Relaxed structures from a DFT study of interstitial Si at the Si core of the basal 30° Shockley partial in SiC (P63mc)

They can include metastable forms and reference structures, such as a clean host or a free molecule. Learned potentials proposed many of the starting structures, and made any amorphous part.

The defect in the dipole's cell (C448Si449), relaxed in r2SCAN:
897
Lattice="19.1785 -20.1684 -0.681 18.2296 20.1684 0.7312 0 0 12.3107" pbc="T T T"
Si 11.866 0.265 0.041
C 19.042 -2.833 0.147
Si 20.806 -2.2 0.116
C 15.389 -0.329 0.076
C 17.276 -17.956 0.204
Si 20.838 -17.333 0.204
C 20.89 -5.355 0.236
Si 19.098 -4.729 0.222
C 24.461 -2.826 0.161
Si 15.484 -2.218 0.184
C 15.555 -15.434 0.29
C 20.889 -15.442 0.256
Si 19.115 -14.809 0.266
C 19.141 -12.914 0.293
C 24.501 -12.928 0.32
Si 15.585 -12.288 0.324
Si 20.925 -12.291 0.295
C 15.592 -10.404 0.323
C 20.931 -10.399 0.305
Si 17.368 -9.773 0.301
Si 22.713 -9.765 0.329
C 17.359 -7.88 0.281
C 22.703 -7.863 0.322
Si 15.579 -7.261 0.294
Si 20.915 -7.246 0.282
C 15.558 -5.376 0.265
Si 13.778 -4.756 0.306
Si 24.481 -4.728 0.278
C 13.736 -2.863 0.27
Si 10.248 -2.318 0.334
C 13.807 -12.902 0.361
C 10.257 -10.391 0.42
C 26.288 -10.407 0.396
Si 12.037 -9.775 0.371
C 12.032 -7.893 0.352
Si 10.252 -7.286 0.413
Si 26.285 -7.237 0.424
C 10.248 -5.414 0.418
C 26.283 -5.345 0.41
Si 26.261 -2.283 0.387
Si 28.074 -9.777 0.467
C 28.073 -7.87 0.501
Si 8.479 -4.785 0.494
C 8.486 -2.907 0.535
C 31.705 -5.368 0.633
Si 29.936 -4.721 0.599
Si 8.667 0.248 0.593
C 3.225 -2.845 0.675
Si 5.001 -2.221 0.655
C 30.081 -2.831 0.754
Si 31.838 -2.196 0.773
C 5.077 -0.327 0.754
Si 3.329 0.313 0.785
C 31.938 -0.299 0.887
Si 35.435 0.321 0.857
C 3.428 2.203 0.881
Si 7.051 2.787 0.943
Si 30.212 0.355 0.98
C 8.848 2.115 0.991
C 30.226 2.253 1.046
Si 33.746 2.846 0.973
C 7.09 4.685 1.002
Si 5.304 5.337 0.97
Si 7.112 7.858 1.048
Si 28.496 2.969 1.136
Si 10.697 5.296 1.125
Si 32.02 5.376 1.069
C 10.69 7.21 1.131
C 28.496 4.825 1.152
Si 26.714 5.418 1.219
C 26.71 7.295 1.217
Si 12.474 7.849 1.213
Si 28.489 7.904 1.162
C 12.469 9.746 1.228
Si 24.927 10.399 1.22
C 24.93 12.28 1.219
C 25.017 2.216 1.262
Si 12.521 2.786 1.35
Si 23.231 2.852 1.334
C 12.496 4.683 1.258
C 17.863 4.726 1.347
C 23.189 4.743 1.298
Si 16.075 5.349 1.322
Si 21.407 5.368 1.325
C 16.052 7.245 1.284
C 21.386 7.261 1.3
Si 17.828 7.875 1.301
Si 23.156 7.896 1.272
C 17.82 9.764 1.294
C 23.151 9.775 1.259
Si 14.254 10.384 1.27
Si 19.599 10.398 1.291
C 14.266 12.282 1.297
C 19.608 12.291 1.302
Si 12.488 12.91 1.27
Si 17.833 12.913 1.316
Si 23.161 12.909 1.268
C 23.177 14.791 1.303
Si 21.414 15.431 1.343
Si 25.105 0.31 1.371
C 14.336 2.19 1.413
C 19.7 2.216 1.403
Si 17.912 2.838 1.41
C 17.863 14.803 1.353
Si 16.093 15.436 1.361
C 16.15 17.333 1.429
Si 17.936 17.963 1.435
C 23.361 -0.313 1.469
Si 19.798 0.322 1.507
C 18.015 19.859 1.51
C 18.051 -0.321 1.556
Si 14.444 0.299 1.589
C 19.936 -17.959 1.731
C 16.385 -2.846 1.722
C 21.73 -2.827 1.674
Si 18.139 -2.21 1.671
Si 23.504 -2.198 1.664
C 12.657 -0.351 1.688
Si 18.172 -17.328 1.751
C 18.218 -15.439 1.8
Si 16.449 -14.805 1.829
Si 21.793 -14.816 1.804
C 21.818 -12.918 1.833
Si 18.252 -12.29 1.836
C 18.259 -10.402 1.839
Si 20.037 -9.77 1.839
C 14.692 -7.881 1.842
C 20.027 -7.873 1.822
Si 18.244 -7.254 1.812
C 18.219 -5.366 1.772
C 23.58 -5.343 1.821
Si 16.435 -4.74 1.785
Si 21.779 -4.724 1.767
Si 12.822 -2.234 1.801
C 16.471 -12.912 1.855
Si 12.926 -12.274 1.909
Si 23.605 -12.297 1.856
C 12.928 -10.397 1.902
C 23.607 -10.401 1.875
Si 14.702 -9.771 1.864
Si 25.392 -9.77 1.929
C 25.383 -7.865 1.945
Si 12.912 -7.267 1.878
Si 23.596 -7.24 1.869
C 12.891 -5.38 1.861
Si 11.111 -4.758 1.94
C 11.063 -2.832 1.947
Si 9.365 -9.774 1.968
C 9.363 -7.899 1.957
Si 7.59 -7.276 2.018
C 7.599 -5.401 2.044
Si 27.206 -4.687 1.958
C 27.238 -2.753 1.962
Si 28.973 -7.237 2.059
C 28.991 -5.332 2.092
Si 5.84 -4.75 2.107
Si 7.665 -2.259 2.118
Si 32.606 -4.728 2.197
C 5.878 -2.856 2.167
Si 2.355 -2.209 2.227
Si 29.097 -2.168 2.224
C 7.828 -0.367 2.196
C 32.691 -2.833 2.298
Si 34.469 -2.202 2.309
C 2.427 -0.314 2.303
Si 0.676 0.319 2.33
Si 6.027 0.287 2.281
Si 27.654 0.55 2.347
C 34.551 -0.306 2.395
Si 32.797 0.332 2.44
C 6.127 2.175 2.45
Si 4.346 2.82 2.437
C 29.291 -0.294 2.492
C 32.86 2.223 2.514
C 4.395 4.713 2.494
Si 9.78 2.727 2.621
Si 31.108 2.871 2.581
C 9.791 4.645 2.629
C 31.133 4.758 2.617
Si 8.001 5.309 2.565
C 8.008 7.22 2.593
C 27.627 2.369 2.696
Si 29.376 5.422 2.684
C 29.379 7.298 2.693
Si 9.793 7.846 2.662
C 9.79 9.75 2.694
C 25.816 9.778 2.75
Si 25.858 2.91 2.786
C 25.829 4.785 2.769
Si 13.393 5.328 2.799
Si 24.056 5.395 2.822
C 13.375 7.229 2.766
C 18.721 7.255 2.845
C 24.044 7.28 2.807
Si 15.154 7.864 2.813
Si 20.494 7.884 2.837
Si 25.819 7.905 2.762
C 15.147 9.756 2.815
C 20.488 9.769 2.826
Si 11.573 10.386 2.759
Si 16.929 10.392 2.832
Si 22.263 10.403 2.803
C 11.578 12.293 2.792
C 22.271 12.29 2.809
Si 15.162 12.911 2.846
Si 20.499 12.915 2.842
C 26.055 -0.262 2.939
C 11.605 2.135 2.893
C 22.356 2.226 2.889
Si 15.233 2.824 2.94
Si 20.573 2.848 2.924
C 15.188 4.713 2.862
C 20.526 4.735 2.875
Si 18.743 5.361 2.878
C 16.94 12.288 2.851
C 15.197 14.802 2.887
C 20.523 14.801 2.877
Si 18.757 15.435 2.902
Si 22.446 0.332 2.997
C 17.03 2.207 2.957
C 18.805 17.329 2.964
C 15.393 -0.334 3.117
C 20.695 -0.311 3.056
Si 17.137 0.312 3.068
C 19.04 -2.834 3.221
C 24.447 -2.792 3.249
Si 15.48 -2.222 3.246
Si 20.805 -2.2 3.187
C 17.279 -17.955 3.284
Si 20.84 -17.333 3.281
C 20.89 -15.442 3.333
Si 19.115 -14.809 3.343
C 15.557 -5.377 3.338
C 20.889 -5.356 3.312
Si 19.097 -4.73 3.298
C 13.734 -2.868 3.325
Si 26.24 -2.122 3.344
Si 11.788 0.255 3.29
C 15.557 -15.431 3.369
C 13.808 -12.899 3.439
C 19.141 -12.914 3.371
C 24.5 -12.925 3.398
Si 15.586 -12.287 3.401
Si 20.925 -12.292 3.372
C 15.592 -10.403 3.398
C 20.93 -10.401 3.382
Si 12.037 -9.774 3.447
Si 17.368 -9.773 3.378
Si 22.711 -9.768 3.407
C 12.033 -7.892 3.429
C 17.358 -7.881 3.356
C 22.7 -7.867 3.4
Si 15.579 -7.262 3.371
Si 20.913 -7.248 3.36
Si 13.778 -4.758 3.378
Si 24.479 -4.699 3.359
C 10.257 -10.388 3.499
C 26.288 -10.409 3.476
Si 28.072 -9.772 3.544
Si 10.253 -7.287 3.481
Si 26.283 -7.223 3.494
C 10.247 -5.416 3.488
C 26.28 -5.315 3.471
C 28.068 -7.861 3.578
Si 8.476 -4.791 3.583
C 8.473 -2.918 3.646
Si 10.226 -2.317 3.595
C 31.683 -5.353 3.707
Si 29.906 -4.702 3.671
C 3.226 -2.844 3.747
Si 5.003 -2.221 3.725
C 29.96 -2.807 3.769
Si 31.772 -2.188 3.824
C 5.087 -0.326 3.797
Si 3.334 0.312 3.843
Si 8.593 0.263 3.842
Si 35.441 0.322 3.94
C 31.876 -0.291 3.961
Si 30.116 0.355 4.035
C 3.431 2.202 3.956
Si 7.037 2.803 4.028
Si 5.3 5.342 4.049
C 8.812 2.139 4.088
C 30.211 2.246 4.117
Si 33.749 2.849 4.054
C 7.082 4.695 4.081
Si 32.023 5.38 4.149
Si 7.112 7.857 4.127
C 10.216 -0.507 4.157
Si 28.48 2.936 4.219
C 28.49 4.81 4.23
Si 10.699 5.297 4.2
C 10.691 7.21 4.209
Si 28.489 7.909 4.24
C 24.991 2.27 4.342
C 12.501 4.688 4.33
Si 26.715 5.422 4.292
C 26.711 7.299 4.291
Si 12.473 7.851 4.29
Si 23.153 7.899 4.348
C 12.467 9.751 4.306
C 23.151 9.778 4.335
Si 14.251 10.388 4.348
Si 24.928 10.401 4.297
C 24.931 12.282 4.296
Si 12.478 12.921 4.347
Si 23.161 12.909 4.344
Si 25.098 0.382 4.434
Si 12.534 2.796 4.422
Si 23.216 2.872 4.408
C 17.86 4.726 4.424
C 23.178 4.757 4.375
Si 16.072 5.349 4.4
Si 21.4 5.376 4.402
C 16.051 7.245 4.362
C 21.383 7.267 4.377
Si 17.827 7.876 4.379
C 17.82 9.764 4.372
Si 19.598 10.399 4.368
C 14.258 12.289 4.374
C 19.608 12.292 4.38
Si 17.833 12.914 4.395
C 17.863 14.803 4.433
C 23.178 14.792 4.376
Si 16.094 15.437 4.441
Si 21.415 15.431 4.419
C 23.346 -0.284 4.539
C 14.354 2.191 4.485
C 19.693 2.217 4.476
Si 17.906 2.837 4.486
C 16.157 17.331 4.516
Si 17.939 17.964 4.519
C 18.023 -0.32 4.628
Si 19.775 0.322 4.575
C 18.018 19.859 4.593
C 21.713 -2.82 4.746
Si 18.121 -2.209 4.741
Si 23.482 -2.171 4.728
C 12.843 -0.367 4.744
Si 14.531 0.298 4.651
C 19.94 -17.959 4.809
Si 18.174 -17.329 4.83
C 18.213 -5.366 4.847
Si 21.773 -4.719 4.841
C 16.366 -2.844 4.796
C 18.219 -15.439 4.879
Si 16.449 -14.804 4.908
Si 21.79 -14.812 4.882
C 16.471 -12.911 4.934
C 21.817 -12.914 4.911
Si 18.252 -12.29 4.915
Si 23.606 -12.296 4.935
C 18.257 -10.402 4.917
Si 14.707 -9.777 4.942
Si 20.036 -9.771 4.917
C 14.704 -7.894 4.92
C 20.023 -7.875 4.899
Si 18.241 -7.255 4.889
Si 23.593 -7.235 4.942
C 12.925 -5.419 4.939
C 23.573 -5.338 4.891
Si 16.428 -4.738 4.861
C 27.197 -2.728 4.924
Si 12.868 -2.261 4.875
Si 12.925 -12.273 4.987
C 12.928 -10.395 4.98
C 23.609 -10.399 4.953
Si 9.367 -9.77 5.047
Si 25.392 -9.763 5.005
C 9.366 -7.89 5.036
C 25.383 -7.852 5.018
Si 12.929 -7.286 4.956
Si 11.152 -4.838 5.014
Si 27.186 -4.658 5.016
C 11.164 -3.009 5.017
Si 7.589 -7.278 5.098
Si 28.965 -7.223 5.137
C 7.591 -5.405 5.124
C 28.973 -5.318 5.167
Si 5.831 -4.756 5.186
C 5.846 -2.87 5.247
Si 7.603 -2.251 5.2
Si 32.588 -4.722 5.271
Si 2.364 -2.209 5.306
Si 29.027 -2.143 5.285
C 7.616 -0.358 5.297
C 32.644 -2.827 5.354
Si 34.443 -2.201 5.376
C 2.447 -0.313 5.381
Si 0.685 0.318 5.409
Si 5.931 0.303 5.373
C 29.169 -0.257 5.535
C 34.538 -0.305 5.463
Si 32.783 0.332 5.498
C 6.103 2.189 5.53
Si 4.336 2.832 5.517
C 32.854 2.223 5.587
Si 31.101 2.87 5.647
C 4.389 4.721 5.572
Si 8.003 5.31 5.643
Si 9.799 2.74 5.688
C 9.796 4.653 5.706
C 31.13 4.757 5.69
C 8.009 7.221 5.672
Si 9.793 7.849 5.74
C 27.584 2.388 5.756
Si 25.83 2.959 5.846
C 25.822 4.82 5.844
Si 29.373 5.423 5.754
C 13.374 7.229 5.844
C 29.378 7.299 5.769
Si 25.818 7.907 5.839
C 9.788 9.755 5.772
C 25.817 9.781 5.827
Si 11.57 10.393 5.836
C 10.243 -0.516 5.897
C 15.187 4.713 5.943
Si 13.391 5.326 5.88
Si 24.047 5.411 5.898
C 18.719 7.257 5.922
C 24.04 7.292 5.884
Si 15.153 7.865 5.891
Si 20.491 7.889 5.915
C 15.145 9.758 5.892
C 20.487 9.773 5.904
Si 16.927 10.394 5.91
Si 22.264 10.404 5.881
C 11.57 12.301 5.87
C 16.935 12.29 5.928
C 22.272 12.292 5.887
Si 15.156 12.915 5.923
Si 20.5 12.915 5.919
C 25.93 -0.257 5.974
C 11.637 2.154 5.952
C 17.03 2.207 6.041
C 22.336 2.241 5.962
Si 15.231 2.823 6.021
Si 20.561 2.854 5.999
C 20.519 4.742 5.952
Si 18.739 5.364 5.955
C 15.185 14.807 5.962
C 20.525 14.802 5.955
Si 18.759 15.436 5.98
C 18.812 17.33 6.044
C 20.666 -0.31 6.12
Si 22.404 0.346 6.051
Si 27.587 0.568 6.121
Si 20.764 -2.199 6.245
C 15.388 -0.33 6.23
Si 11.867 0.265 6.197
Si 17.136 0.312 6.167
C 19.014 -2.837 6.287
C 24.399 -2.793 6.307
Si 15.482 -2.219 6.338
Si 26.183 -2.115 6.323
C 17.275 -17.956 6.36
Si 20.839 -17.332 6.361
C 15.555 -15.433 6.446
C 20.889 -15.441 6.412
Si 19.115 -14.809 6.422
C 19.141 -12.913 6.449
C 17.359 -7.88 6.436
Si 15.579 -7.261 6.45
Si 20.911 -7.248 6.435
C 15.557 -5.376 6.42
C 20.882 -5.359 6.383
Si 19.09 -4.731 6.371
Si 24.46 -4.697 6.43
C 13.735 -2.863 6.425
C 13.806 -12.902 6.517
C 24.502 -12.926 6.476
Si 15.585 -12.288 6.48
Si 20.925 -12.291 6.451
C 15.591 -10.403 6.479
C 20.93 -10.4 6.46
Si 12.037 -9.774 6.527
Si 17.368 -9.773 6.457
Si 22.711 -9.766 6.483
C 12.033 -7.892 6.508
C 22.699 -7.867 6.474
C 26.269 -5.296 6.542
Si 13.778 -4.756 6.461
Si 10.248 -2.318 6.49
C 10.257 -10.389 6.576
C 26.287 -10.402 6.553
Si 28.07 -9.765 6.621
Si 10.253 -7.285 6.569
Si 26.28 -7.207 6.568
C 10.249 -5.414 6.574
Si 8.479 -4.785 6.65
C 28.064 -7.851 6.655
Si 29.889 -4.684 6.744
C 8.486 -2.906 6.691
Si 8.668 0.248 6.748
C 31.671 -5.345 6.783
C 3.227 -2.845 6.832
C 29.917 -2.788 6.841
Si 5.002 -2.221 6.812
Si 31.745 -2.188 6.894
C 5.078 -0.327 6.91
Si 3.33 0.313 6.942
C 31.885 -0.293 7.018
Si 35.43 0.322 7.012
C 3.429 2.203 7.037
Si 30.145 0.356 7.081
C 8.848 2.115 7.146
Si 7.051 2.788 7.098
Si 33.743 2.846 7.129
Si 5.304 5.338 7.126
C 30.203 2.253 7.181
C 7.09 4.685 7.157
Si 32.019 5.376 7.225
Si 7.112 7.861 7.205
Si 28.473 2.969 7.283
C 28.488 4.828 7.306
Si 10.697 5.297 7.281
C 10.69 7.212 7.287
Si 28.488 7.907 7.318
Si 24.966 0.455 7.433
C 24.956 2.327 7.388
C 12.496 4.683 7.414
Si 26.71 5.427 7.372
C 16.052 7.246 7.439
C 26.708 7.302 7.372
Si 12.472 7.854 7.368
Si 23.151 7.901 7.427
C 12.465 9.755 7.383
C 17.82 9.766 7.449
C 23.15 9.779 7.415
Si 14.249 10.391 7.426
Si 19.598 10.4 7.446
Si 24.927 10.4 7.376
C 24.931 12.281 7.375
Si 12.471 12.928 7.425
Si 23.161 12.909 7.424
Si 12.522 2.786 7.505
Si 23.194 2.9 7.478
C 17.861 4.728 7.503
C 23.165 4.777 7.451
Si 16.074 5.35 7.478
Si 21.392 5.386 7.48
C 21.378 7.273 7.455
Si 17.827 7.878 7.456
C 14.254 12.292 7.452
C 19.607 12.293 7.457
Si 17.832 12.915 7.471
C 17.859 14.804 7.508
C 23.178 14.791 7.458
Si 16.088 15.438 7.515
Si 21.415 15.431 7.499
C 23.269 -0.282 7.597
C 14.338 2.19 7.569
C 19.698 2.219 7.559
Si 17.911 2.839 7.566
C 16.144 17.333 7.583
Si 17.932 17.964 7.591
C 18.046 -0.321 7.711
Si 14.447 0.299 7.746
Si 19.789 0.324 7.66
C 18.011 19.86 7.665
C 21.643 -2.826 7.796
Si 18.134 -2.21 7.825
Si 23.376 -2.176 7.751
C 12.659 -0.351 7.844
C 19.935 -17.958 7.886
Si 18.171 -17.328 7.906
C 18.218 -5.365 7.927
Si 16.434 -4.739 7.941
Si 21.76 -4.72 7.914
C 16.382 -2.846 7.878
C 27.146 -2.704 7.929
C 18.217 -15.439 7.955
Si 16.448 -14.805 7.984
Si 21.794 -14.814 7.959
C 16.471 -12.912 8.011
C 21.82 -12.915 7.988
Si 18.252 -12.29 7.992
Si 23.607 -12.293 8.012
C 18.258 -10.402 7.995
C 23.61 -10.395 8.03
Si 14.701 -9.772 8.02
Si 20.037 -9.769 7.995
C 14.693 -7.881 7.998
C 20.026 -7.872 7.978
Si 12.912 -7.266 8.034
Si 18.244 -7.253 7.968
Si 23.589 -7.235 8.016
C 12.892 -5.38 8.018
C 23.564 -5.346 7.963
Si 12.824 -2.234 7.957
Si 12.924 -12.275 8.065
C 12.927 -10.397 8.058
Si 9.365 -9.774 8.124
Si 25.394 -9.755 8.083
C 9.363 -7.899 8.113
C 25.385 -7.839 8.097
Si 11.112 -4.758 8.096
Si 27.17 -4.627 8.093
C 11.065 -2.832 8.103
Si 7.59 -7.276 8.174
Si 28.96 -7.213 8.215
C 7.599 -5.401 8.199
C 28.963 -5.302 8.245
Si 5.841 -4.75 8.263
Si 32.588 -4.722 8.344
C 5.879 -2.856 8.323
Si 7.666 -2.259 8.274
C 32.644 -2.826 8.42
Si 2.354 -2.208 8.381
Si 34.442 -2.201 8.447
Si 29.005 -2.121 8.408
C 7.828 -0.367 8.352
Si 6.028 0.288 8.437
C 2.426 -0.313 8.458
C 34.53 -0.305 8.54
Si 0.674 0.319 8.484
Si 27.597 0.539 8.469
C 29.267 -0.257 8.623
Si 32.77 0.329 8.579
C 6.127 2.175 8.605
Si 4.346 2.82 8.592
C 4.396 4.714 8.649
C 32.848 2.22 8.662
Si 31.093 2.861 8.725
Si 8.001 5.31 8.72
C 8.008 7.222 8.748
C 27.6 2.364 8.839
Si 9.78 2.728 8.776
C 9.791 4.646 8.784
C 31.126 4.751 8.769
Si 29.37 5.418 8.837
C 29.377 7.296 8.849
Si 9.793 7.851 8.817
C 9.787 9.757 8.848
C 25.859 -0.098 8.914
Si 25.836 2.926 8.927
C 25.822 4.798 8.925
C 13.376 7.23 8.919
Si 25.818 7.905 8.919
C 25.816 9.778 8.906
Si 11.569 10.395 8.914
C 11.567 12.305 8.948
Si 25.837 -1.99 9.048
C 11.605 2.135 9.048
C 22.351 2.241 9.049
C 15.189 4.713 9.018
C 20.522 4.74 9.032
Si 13.393 5.329 8.954
Si 18.74 5.363 9.035
Si 24.049 5.405 8.976
C 18.719 7.257 9.001
C 24.041 7.287 8.962
Si 15.154 7.866 8.967
Si 20.491 7.889 8.994
C 15.146 9.758 8.968
C 20.487 9.773 8.983
Si 16.927 10.394 8.987
Si 22.263 10.404 8.96
C 16.936 12.291 9.005
C 22.27 12.291 8.965
Si 15.157 12.915 8.999
Si 20.499 12.915 8.997
C 15.186 14.807 9.037
C 20.522 14.801 9.032
Si 22.423 0.345 9.149
C 17.033 2.207 9.116
Si 15.235 2.824 9.096
Si 20.568 2.853 9.083
Si 18.755 15.436 9.055
C 18.804 17.329 9.117
C 20.683 -0.308 9.221
Si 17.142 0.311 9.228
C 24.231 -2.815 9.3
Si 20.791 -2.198 9.346
C 15.397 -0.334 9.277
C 17.274 -17.956 9.436
Si 20.839 -17.333 9.436
C 19.032 -2.833 9.382
Si 15.484 -2.222 9.405
Si 11.788 0.255 9.445
C 15.555 -15.434 9.522
C 20.89 -15.442 9.488
Si 19.115 -14.809 9.498
C 19.141 -12.913 9.526
Si 20.925 -12.29 9.528
C 20.93 -10.399 9.537
Si 17.368 -9.772 9.534
C 17.359 -7.879 9.513
Si 15.58 -7.262 9.527
Si 20.913 -7.245 9.516
C 15.559 -5.376 9.495
C 20.887 -5.351 9.469
Si 13.779 -4.758 9.534
Si 19.095 -4.728 9.455
Si 24.45 -4.693 9.497
C 13.737 -2.867 9.483
C 13.807 -12.903 9.593
C 24.5 -12.923 9.553
Si 15.585 -12.288 9.556
C 15.592 -10.404 9.553
C 26.288 -10.403 9.629
Si 12.036 -9.775 9.603
Si 22.712 -9.764 9.561
C 12.032 -7.893 9.585
C 22.701 -7.864 9.554
Si 10.253 -7.287 9.637
C 10.247 -5.416 9.644
C 26.278 -5.254 9.639
C 10.256 -10.39 9.654
Si 28.07 -9.766 9.698
C 28.065 -7.851 9.734
Si 26.283 -7.193 9.651
Si 8.476 -4.791 9.739
Si 29.907 -4.708 9.824
C 8.474 -2.918 9.802
Si 10.227 -2.316 9.751
C 31.687 -5.357 9.86
C 3.225 -2.844 9.902
C 29.968 -2.814 9.925
Si 5.003 -2.221 9.88
Si 31.773 -2.191 9.97
C 5.086 -0.326 9.952
Si 3.333 0.312 9.998
Si 8.593 0.263 9.997
C 31.875 -0.295 10.112
Si 35.432 0.321 10.088
C 3.431 2.202 10.111
Si 30.113 0.346 10.19
C 8.812 2.139 10.243
Si 7.037 2.803 10.183
Si 33.743 2.846 10.204
C 7.082 4.696 10.236
Si 5.3 5.344 10.204
C 10.216 -0.507 10.313
C 30.206 2.239 10.27
Si 32.02 5.375 10.301
Si 7.111 7.861 10.282
Si 28.475 2.922 10.359
C 28.485 4.799 10.384
Si 10.699 5.297 10.355
Si 26.712 5.413 10.45
C 10.691 7.211 10.362
Si 12.474 7.851 10.443
Si 28.487 7.906 10.396
Si 25.067 0.405 10.542
C 24.992 2.282 10.506
C 12.501 4.688 10.484
C 23.179 4.76 10.532
C 16.051 7.244 10.517
C 21.383 7.267 10.532
C 26.709 7.293 10.45
Si 17.827 7.876 10.535
Si 23.154 7.898 10.506
C 12.468 9.75 10.457
C 17.82 9.764 10.527
C 23.151 9.777 10.493
Si 14.252 10.388 10.502
Si 19.598 10.399 10.525
Si 24.928 10.4 10.453
C 14.261 12.287 10.528
C 19.607 12.292 10.536
C 24.931 12.282 10.451
Si 12.48 12.919 10.502
Si 17.832 12.914 10.549
Si 23.161 12.909 10.499
C 23.177 14.792 10.531
Si 27.154 -1.424 10.593
C 14.354 2.191 10.641
C 19.699 2.217 10.639
Si 12.534 2.796 10.577
Si 17.91 2.836 10.645
Si 23.215 2.877 10.569
C 17.861 4.725 10.582
Si 16.073 5.348 10.556
Si 21.401 5.377 10.558
C 17.86 14.803 10.585
Si 16.09 15.437 10.591
Si 21.414 15.431 10.574
C 23.353 -0.289 10.703
Si 19.787 0.322 10.746
C 16.146 17.332 10.656
Si 17.932 17.964 10.666
C 18.012 19.859 10.743
C 18.033 -0.319 10.794
Si 14.532 0.298 10.808
C 21.719 -2.817 10.914
Si 18.132 -2.208 10.908
Si 23.492 -2.177 10.883
C 12.844 -0.367 10.9
C 19.938 -17.96 10.963
Si 18.172 -17.33 10.982
C 18.218 -15.439 11.033
Si 21.79 -14.811 11.037
Si 18.242 -7.253 11.046
C 18.216 -5.364 11.007
C 23.573 -5.335 11.047
Si 16.43 -4.738 11.02
Si 21.774 -4.715 11.001
C 16.374 -2.842 10.958
Si 12.869 -2.261 11.031
Si 16.448 -14.805 11.061
C 16.471 -12.912 11.088
C 21.817 -12.914 11.066
Si 12.925 -12.275 11.141
Si 18.252 -12.29 11.069
Si 23.606 -12.294 11.09
C 12.928 -10.397 11.135
C 18.258 -10.402 11.073
C 23.609 -10.397 11.108
Si 14.706 -9.778 11.097
Si 20.037 -9.769 11.072
C 14.703 -7.894 11.076
C 20.026 -7.872 11.056
Si 12.929 -7.287 11.112
Si 23.594 -7.234 11.096
C 12.925 -5.419 11.095
Si 9.366 -9.771 11.202
Si 25.394 -9.761 11.157
C 9.365 -7.891 11.191
C 25.386 -7.848 11.172
Si 11.152 -4.838 11.169
Si 27.249 -4.713 11.231
C 11.165 -3.009 11.172
Si 7.589 -7.278 11.253
Si 28.988 -7.25 11.294
C 7.591 -5.406 11.279
C 29.021 -5.371 11.329
Si 5.831 -4.756 11.341
Si 32.599 -4.728 11.423
C 5.845 -2.87 11.402
Si 7.602 -2.251 11.355
C 27.506 -2.939 11.549
C 32.665 -2.83 11.504
Si 2.361 -2.209 11.459
Si 34.455 -2.203 11.526
C 7.615 -0.357 11.452
C 2.445 -0.313 11.534
Si 5.931 0.304 11.528
Si 29.218 -2.211 11.56
C 34.544 -0.307 11.616
Si 0.682 0.318 11.561
Si 32.791 0.329 11.651
C 6.103 2.189 11.685
C 32.855 2.22 11.74
Si 4.335 2.832 11.672
C 4.389 4.721 11.727
C 29.275 -0.269 11.774
Si 9.799 2.74 11.843
Si 31.102 2.864 11.802
C 31.129 4.752 11.845
Si 8.002 5.31 11.797
C 8.008 7.221 11.825
C 27.612 2.363 11.916
C 9.796 4.653 11.861
Si 29.373 5.418 11.906
C 29.378 7.295 11.923
Si 9.793 7.848 11.893
C 9.79 9.753 11.924
Si 25.853 2.92 12.017
C 25.828 4.79 12.009
Si 13.391 5.325 12.035
C 13.374 7.227 11.998
C 24.044 7.281 12.041
Si 15.154 7.863 12.045
Si 25.819 7.903 11.996
C 15.147 9.755 12.045
C 25.817 9.778 11.983
Si 11.578 10.382 11.991
Si 22.264 10.403 12.038
C 11.587 12.281 12.026
C 22.271 12.291 12.043
C 10.243 -0.516 12.052
C 26.069 -0.359 12.053
C 11.636 2.154 12.107
C 22.357 2.227 12.128
C 15.187 4.712 12.098
C 20.528 4.735 12.109
Si 18.744 5.361 12.112
Si 24.055 5.397 12.056
C 18.722 7.255 12.078
Si 20.494 7.884 12.072
C 20.488 9.77 12.06
Si 16.928 10.392 12.065
C 16.939 12.288 12.083
Si 15.161 12.911 12.077
Si 20.5 12.915 12.075
C 15.193 14.803 12.116
C 20.524 14.802 12.11
Si 18.757 15.436 12.133
Si 22.45 0.334 12.23
C 17.03 2.207 12.197
Si 15.231 2.823 12.177
Si 20.574 2.848 12.161
C 18.807 17.331 12.194
C 20.701 -0.311 12.295
Si 17.137 0.312 12.326
Si 27.677 0.561 12.311
